Relaxed structures: C2/m Ga4GeO8(20-1) on P63mc MgTe(10-10)

3 cells of Ga4GeO8(20-1) on 2 of MgTe(10-10), with [010] along [1-21-3]; the film is strained by +1.9% and −4.6% in the plane and +2.0% along its normal. The learned potential PET-MAD placed the film on the substrate, for up to three pairs of terminations. DFT then relaxed up to 6 Å on each side of the interface, with the rest of the substrate held and the rest of the film rigid, and the same atoms of each slab alone.

The interface (36 Ga, 9 Ge, 20 Mg, 72 O and 20 Te atoms), relaxed in r2SCAN+rVV10:
157
Lattice="4.5544 7.4361 0 -4.5544 7.4361 0 0 0 51.2" pbc="T T F"
Te -0.002 4.424 6.724
Te -0.002 11.861 6.724
Mg 0.001 6.939 7.584
Mg 0.001 14.375 7.584
Mg -2.278 3.749 8.147
Mg 2.276 3.749 8.147
Te -2.275 8.317 8.281
Te 2.28 8.317 8.281
Te -2.277 4.636 10.851
Te 2.277 4.636 10.851
Mg -2.279 7.42 10.943
Mg 2.276 7.42 10.943
Te 0 0.947 12.196
Mg 0 3.738 12.196
Te 0 8.383 12.196
Mg 0 11.174 12.196
Mg 0 0.02 14.826
Te 0 4.665 14.826
Mg 0 7.456 14.826
Te 0 12.101 14.826
Mg -2.277 3.738 16.14
Mg 2.277 3.738 16.14
Te -2.277 8.383 16.14
Te 2.277 8.383 16.14
Te -2.277 4.665 18.77
Te 2.277 4.665 18.77
Mg -2.277 7.456 18.77
Mg 2.277 7.456 18.77
Mg -0.01 3.463 19.88
Te -0.035 8.472 20.072
Mg 0.028 11.289 20.179
Te 0.014 0.721 20.325
Te 0.028 4.612 22.409
Mg -0.319 7.353 22.579
Te 0.402 11.937 22.953
Mg -0.024 14.6 23.61
Mg 2.371 3.872 23.708
Te 1.891 8.108 23.974
Mg -1.692 3.249 24.056
Te -2.142 8.513 24.456
O -0.301 2.719 25.409
O 1.868 4.778 25.371
O 4.129 6.945 25.632
Ga 2.441 6.293 26.183
Ga -0.66 1.207 26.354
Ga 0.801 3.766 26.413
Ga -1.959 8.591 27.217
O -0.555 4.538 27.407
O 1.034 6.933 27.375
O 2.498 9.412 27.39
O -3.94 8.123 27.644
O -2.464 10.462 27.557
Ga -3.635 6.206 27.735
O -1.768 6.809 27.743
O -0.207 9.286 27.668
O 1.278 11.785 27.681
O -1.009 12.949 27.653
Ga -0.534 11.106 27.849
Ge -1.766 3.518 28.501
Ge -0.239 6.002 28.519
Ge 1.298 8.446 28.477
O -0.305 2.713 29.294
O 1.225 5.142 29.315
O 2.775 7.666 29.312
Ga 0.022 0.888 29.601
Ga 1.488 3.302 29.599
Ga 2.97 5.836 29.591
O 0.053 7.507 29.64
O 1.538 9.99 29.616
O -1.49 5.023 29.653
O -1.031 11.322 29.709
O 0.48 13.812 29.669
O -2.606 8.886 29.759
Ga -2.745 5.718 30.807
Ga -1.253 8.208 30.781
Ga 0.316 10.651 30.828
O -0.168 0.952 31.54
O 1.35 3.431 31.54
O 2.868 5.91 31.54
O -1.999 6.959 31.881
O -0.481 9.437 31.881
O 1.037 11.916 31.881
Ga 0.54 2.216 32.617
Ga 2.058 4.694 32.617
Ga 3.576 7.173 32.617
O -0.811 2.972 33.637
O 0.707 5.451 33.637
O 2.225 7.93 33.637
Ga -2.234 7.091 33.823
O -2.7 8.99 33.756
Ga -0.716 9.569 33.823
O -1.182 11.469 33.756
Ga 0.802 12.048 33.823
O 0.336 13.948 33.756
O -1.977 5.27 34.147
O -0.459 7.749 34.147
O 1.059 10.227 34.147
Ge -0.466 4.45 34.804
Ge 1.053 6.929 34.804
Ge 2.571 9.407 34.804
O -0.476 1.141 35.46
O 1.042 3.62 35.46
O 2.561 6.099 35.46
Ga -3.255 9.237 35.786
Ga -1.737 11.716 35.786
Ga -0.219 14.195 35.786
O -2.789 7.337 35.852
O -1.271 9.816 35.852
O 0.247 12.295 35.852
O -1.635 3.447 35.973
O -0.117 5.926 35.973
O 1.401 8.405 35.973
Ga -1.473 6.676 36.99
Ga 0.045 9.154 36.99
Ga 1.563 11.633 36.99
O 1.066 1.933 37.726
O 2.584 4.412 37.726
O 4.102 6.891 37.726
O -2.284 5.461 38.068
O -0.766 7.94 38.068
O 0.752 10.418 38.068
Ga 0.288 0.704 38.798
Ga 1.806 3.182 38.798
Ga 3.325 5.661 38.798
O -2.925 7.453 39.91
O -1.406 9.932 39.91
O 0.112 12.411 39.91
O 0.569 3.864 39.975
Ga -2.377 5.535 40.022
O 2.087 6.343 39.975
Ga -0.859 8.013 40.022
O 3.606 8.822 39.975
Ga 0.66 10.492 40.022
O -2.143 3.714 40.288
O -0.625 6.193 40.288
O 0.894 8.671 40.288
Ge -0.685 2.9 41.139
Ge 0.833 5.379 41.139
Ge 2.351 7.858 41.139
Ga -3.403 7.677 41.801
Ga -1.885 10.155 41.801
Ga -0.367 12.634 41.801
O 0.842 2.073 41.909
O 2.361 4.552 41.909
O 3.879 7.031 41.909
O -3.005 5.818 42.018
O -1.487 8.297 42.018
O 0.032 10.775 42.018
O -0.381 4.402 42.209
O 1.137 6.881 42.209
O 2.655 9.36 42.209
Ga -1.731 5.138 43.373
Ga -0.212 7.617 43.373
Ga 1.306 10.096 43.373
O -1.113 6.464 44.316
O 0.405 8.943 44.316
O 1.923 11.421 44.316

The strained slab of C2/m Ga4GeO8(20-1) alone (36 Ga, 9 Ge and 72 O atoms), relaxed in r2SCAN+rVV10:
117
Lattice="4.5544 7.4361 0 -4.5544 7.4361 0 0 0 33.6" pbc="T T F"
O 0.154 2.381 7.295
O 1.672 4.86 7.295
O 3.19 7.339 7.295
Ga -0.755 1.233 8.235
Ga 0.763 3.711 8.236
Ga 2.281 6.19 8.235
O -0.586 4.451 9.399
O 0.933 6.929 9.4
O 2.45 9.409 9.399
O -4.039 7.996 9.595
O -2.521 10.474 9.595
O -1.002 12.953 9.595
O -1.816 6.781 9.715
O -0.298 9.261 9.715
O 1.22 11.739 9.715
Ga -3.643 6.136 9.804
Ga -2.124 8.614 9.804
Ga -0.606 11.093 9.804
Ge -1.801 3.477 10.467
Ge -0.283 5.955 10.467
Ge 1.236 8.434 10.467
O -0.343 2.663 11.323
O 1.175 5.141 11.323
O 2.693 7.62 11.323
Ga -0.11 0.842 11.584
Ga 1.408 3.32 11.584
O -1.531 4.988 11.634
Ga 2.926 5.799 11.584
O -0.013 7.467 11.634
O 1.505 9.946 11.635
O -2.597 8.836 11.7
O -1.079 11.315 11.7
O 0.439 13.794 11.7
Ga -2.768 5.668 12.809
Ga -1.25 8.147 12.808
Ga 0.268 10.626 12.809
O -0.204 0.916 13.538
O 1.314 3.395 13.538
O 2.832 5.873 13.538
O -2.036 6.922 13.879
O -0.518 9.401 13.879
O 1.001 11.88 13.879
Ga 0.503 2.179 14.615
Ga 2.021 4.658 14.615
Ga 3.539 7.137 14.615
O -0.848 2.936 15.635
O 0.67 5.415 15.635
O 2.188 7.894 15.635
Ga -2.271 7.054 15.821
O -2.736 8.954 15.754
Ga -0.753 9.533 15.821
O -1.218 11.433 15.754
Ga 0.765 12.012 15.821
O 0.3 13.911 15.754
O -2.014 5.234 16.145
O -0.496 7.712 16.145
O 1.022 10.191 16.145
Ge -0.502 4.414 16.802
Ge 1.016 6.892 16.802
Ge 2.534 9.371 16.802
O -0.512 1.105 17.458
O 1.006 3.584 17.458
O 2.524 6.062 17.458
O -2.826 7.301 17.85
Ga -3.291 9.201 17.784
O -1.308 9.78 17.85
Ga -1.773 11.68 17.784
O 0.21 12.258 17.85
Ga -0.255 14.159 17.784
O -1.671 3.411 17.971
O -0.153 5.889 17.971
O 1.365 8.368 17.971
Ga -1.51 6.639 18.988
Ga 0.009 9.118 18.988
Ga 1.527 11.597 18.988
O 1.029 1.897 19.724
O 2.547 4.376 19.724
O 4.065 6.855 19.724
O -2.32 5.425 20.066
O -0.802 7.904 20.066
O 0.716 10.382 20.066
Ga 0.252 0.667 20.796
Ga 1.77 3.146 20.796
Ga 3.288 5.625 20.796
O -2.961 7.417 21.908
O -1.443 9.895 21.908
O 0.075 12.374 21.908
O 0.533 3.828 21.973
Ga -2.413 5.498 22.02
O 2.051 6.307 21.973
Ga -0.895 7.977 22.02
O 3.569 8.785 21.973
Ga 0.623 10.456 22.02
O -2.179 3.678 22.286
O -0.661 6.156 22.286
O 0.857 8.635 22.286
Ge -0.722 2.864 23.137
Ge 0.796 5.343 23.137
Ge 2.314 7.822 23.137
Ga -3.44 7.64 23.799
Ga -1.922 10.119 23.799
Ga -0.403 12.598 23.799
O 0.806 2.037 23.907
O 2.324 4.516 23.907
O 3.842 6.994 23.907
O -3.041 5.782 24.016
O -1.523 8.26 24.016
O -0.005 10.739 24.016
O -0.418 4.366 24.207
O 1.1 6.845 24.207
O 2.618 9.323 24.207
Ga -1.767 5.102 25.371
Ga -0.249 7.581 25.371
Ga 1.269 10.059 25.371
O -1.15 6.428 26.314
O 0.368 8.906 26.314
O 1.887 11.385 26.314
